Relaxed crystal structures

Ba3Ti3O6(BO3)2 (P-62m), relaxed in HSE06:
{"group": "P-62m", "cell": {"a": 8.779, "c": 3.801}, "sites": [["Ba", "3f", 0.4045, 0, 0], ["Ti", "3g", 0.7664, 0, 0.5], ["B", "2d", "1/3", "2/3", 0.5], ["O", "3f", 0.7373, 0, 0], ["O", "3g", 0.1856, 0, 0.5], ["O", "6k", 0.1854, 0.6805, 0.5]]}

BaTiO3 (P4mm), relaxed in HSE06:
{"group": "P4mm", "cell": {"a": 3.95, "c": 4.135}, "sites": [["Ba", "1a", 0, 0, 0], ["Ti", "1b", 0.5, 0.5, 0.4816], ["O", "1b", 0.5, 0.5, 0.0473], ["O", "2c", 0.5, 0, 0.5266]]}
